Relaxed point defects in Sc4GaS2 (Cmcm)

Each is one defect in a periodic cell, named by the atoms that it adds and removes. Nearby atoms may have rearranged, and its site needn't be the most stable one. Unless it was free, the lattice is the bulk crystal's, which may come from another functional.

One Ga vacancy (Ga9S20Sc40), relaxed in r2SCAN:
69
Lattice="-9.0879 -6.0756 0 18.1759 0 0 0 0 12.4161" pbc="T T T"
Sc 7.282 0 0.038
Sc 10.894 0 0.038
S 5.469 -1.677 0.746
S 9.088 -1.691 0.736
S 12.707 -1.677 0.746
S -1.813 -1.599 0.768
S 1.813 -1.599 0.768
Sc 7.284 -3.351 1.536
Sc 10.892 -3.351 1.536
Sc -3.591 -3.272 1.514
Sc 3.591 -3.272 1.514
Sc 0 -3.218 1.519
Ga -5.438 -4.772 3.104
Ga -1.759 -4.8 3.104
Ga 1.759 -4.8 3.104
Ga 5.438 -4.772 3.104
Sc 5.516 -0.791 3.104
Sc 9.088 -0.846 3.104
Sc 12.66 -0.791 3.104
Sc 1.665 -0.565 3.104
Sc 16.511 -0.565 3.104
Sc 7.284 -3.351 4.673
Sc 10.892 -3.351 4.673
Sc -3.591 -3.272 4.694
Sc 3.591 -3.272 4.694
Sc 0 -3.218 4.689
S -1.813 -1.599 5.44
S 1.813 -1.599 5.44
S 5.469 -1.677 5.462
S 9.088 -1.691 5.472
S 12.707 -1.677 5.462
Sc 3.653 -0.014 6.223
Sc 7.282 0 6.17
Sc 10.894 0 6.17
Sc 14.522 -0.014 6.223
Sc 0 -0.091 6.471
S -3.624 -4.427 6.929
S 0 -4.42 6.922
S 3.624 -4.427 6.929
S 7.261 -4.433 6.944
S 10.915 -4.433 6.944
Sc -1.817 -2.782 7.692
Sc 1.817 -2.782 7.692
Sc 5.453 -2.806 7.709
Sc 9.088 -2.81 7.712
Sc 12.723 -2.806 7.709
Sc -7.235 -5.287 9.312
Sc -3.618 -5.271 9.312
Sc 0 -5.259 9.312
Sc 3.618 -5.271 9.312
Sc 7.235 -5.287 9.312
Ga 0 -1.288 9.312
Ga 3.663 -1.301 9.312
Ga 7.282 -1.294 9.312
Ga 10.894 -1.294 9.312
Ga 14.513 -1.301 9.312
Sc -1.817 -2.782 10.932
Sc 1.817 -2.782 10.932
Sc 5.453 -2.806 10.916
Sc 9.088 -2.81 10.913
Sc 12.723 -2.806 10.916
S -3.624 -4.427 11.695
S 0 -4.42 11.702
S 3.624 -4.427 11.695
S 7.261 -4.433 11.681
S 10.915 -4.433 11.681
Sc 0 -0.091 12.153
Sc 3.653 -0.014 12.402
Sc 14.522 -0.014 12.402

One S vacancy (Ga10S19Sc40), relaxed in r2SCAN:
69
Lattice="-9.0879 -6.0756 0 18.1759 0 0 0 0 12.4161" pbc="T T T"
Sc -5.461 -6.065 0.006
Sc 5.461 -6.065 0.006
Sc 9.088 -6.026 0.04
Sc 7.298 -0.036 0.05
Sc 10.878 -0.036 0.05
S -1.807 -1.643 0.727
S 1.807 -1.643 0.727
S 5.441 -1.649 0.724
S 12.734 -1.649 0.724
Sc -3.624 -3.276 1.505
Sc 0 -3.283 1.505
Sc 3.624 -3.276 1.505
Sc 7.288 -3.247 1.5
Sc 10.888 -3.247 1.5
Sc 9.088 -0.864 3.007
Ga -5.45 -4.78 3.071
Ga -1.792 -4.803 3.101
Ga 1.792 -4.803 3.101
Ga 5.45 -4.78 3.071
Ga 9.088 -4.779 3.056
Sc 1.824 -0.795 3.104
Sc 5.46 -0.799 3.095
Sc 12.716 -0.799 3.095
Sc 16.352 -0.795 3.104
Sc -3.628 -3.292 4.692
Sc 0 -3.278 4.699
Sc 3.628 -3.292 4.692
Sc 7.269 -3.288 4.679
Sc 10.907 -3.288 4.679
S 9.088 -1.653 5.445
S -1.818 -1.653 5.48
S 1.818 -1.653 5.48
S 5.452 -1.661 5.469
S 12.724 -1.661 5.469
Sc 0 -0.013 6.245
Sc 3.637 -0.015 6.228
Sc 7.273 -0.013 6.211
Sc 10.903 -0.013 6.211
Sc 14.539 -0.015 6.228
S -3.631 -4.435 6.938
S 0 -4.439 6.942
S 3.631 -4.435 6.938
S 7.268 -4.424 6.933
S 10.908 -4.424 6.933
Sc -1.815 -2.805 7.722
Sc 1.815 -2.805 7.722
Sc 5.444 -2.8 7.716
Sc 9.088 -2.795 7.71
Sc 12.732 -2.8 7.716
Sc -7.271 -5.257 9.322
Sc -3.635 -5.29 9.316
Sc 0 -5.302 9.324
Sc 3.635 -5.29 9.316
Sc 7.271 -5.257 9.322
Ga 0 -1.274 9.302
Ga 3.621 -1.288 9.311
Ga 7.268 -1.314 9.301
Ga 10.908 -1.314 9.301
Ga 14.555 -1.288 9.311
Sc -1.8 -2.801 10.91
Sc 1.8 -2.801 10.91
Sc 5.438 -2.803 10.913
Sc 12.738 -2.803 10.913
Sc 9.088 -2.719 11.001
S 0 -4.462 11.7
S -3.607 -4.446 11.695
S 3.607 -4.446 11.695
S 7.27 -4.407 11.685
S 10.906 -4.407 11.685
